Relaxed structures: Fm-3m LaTe(100) on Fm-3m NaF(100)

1 cell of LaTe(100) on 2 of NaF(100), with [01-1] along [001]; the film is strained by −0.6% and −0.6% in the plane and +0.4% along its normal. The learned potential PET-MAD placed the film on the substrate, for up to three pairs of terminations. DFT then relaxed up to 6 Å on each side of the interface, with the rest of the substrate held and the rest of the film rigid, and the same atoms of each slab alone.

The interface (16 F, 4 La, 16 Na and 4 Te atoms), relaxed in r2SCAN+rVV10:
40
Lattice="3.2144 3.2144 0 -3.2144 3.2144 0 0 0 43.2" pbc="T T F"
F -3.212 3.213 7.068
F 0.002 3.213 7.068
Na -1.607 4.819 7.104
Na 1.608 4.819 7.104
F -1.6 1.611 9.384
Na -3.209 3.217 9.379
Na 0.006 3.217 9.379
F -1.6 4.825 9.384
F 0 0 11.673
Na -1.607 1.607 11.673
Na 1.607 1.607 11.673
F 0 3.214 11.673
Na 0 0 13.946
F -1.607 1.607 13.946
F 1.607 1.607 13.946
Na 0 3.214 13.946
F 0 0 16.219
Na -1.607 1.607 16.219
Na 1.607 1.607 16.219
F 0 3.214 16.219
F -1.605 1.607 18.529
Na -3.212 3.214 18.519
Na 0.002 3.214 18.519
F -1.605 4.822 18.496
Na -1.604 1.606 20.823
F -3.211 3.213 20.834
F 0.003 3.213 20.834
Na -1.604 4.82 20.759
F -1.604 4.82 22.894
Na -3.211 3.212 23.261
Na 0.002 3.211 23.261
F 1.609 4.818 23.702
Te -1.607 4.815 26.077
La 1.607 4.815 26.374
La -1.607 4.811 29.386
Te 1.607 4.811 29.529
Te -1.608 4.81 32.595
La 1.606 4.811 32.756
La -1.609 4.818 35.676
Te 1.607 4.817 36.101

The strained slab of Fm-3m LaTe(100) alone (4 La and 4 Te atoms), relaxed in r2SCAN+rVV10:
8
Lattice="3.2144 3.2144 0 -3.2144 3.2144 0 0 0 24" pbc="T T F"
Te 1.602 1.602 6.941
La 1.602 4.817 7.42
La -1.611 4.815 10.294
Te 1.603 4.815 10.507
Te 1.602 1.604 13.543
La 1.602 4.818 13.704
La 1.601 1.611 16.624
Te 1.602 4.824 17.049
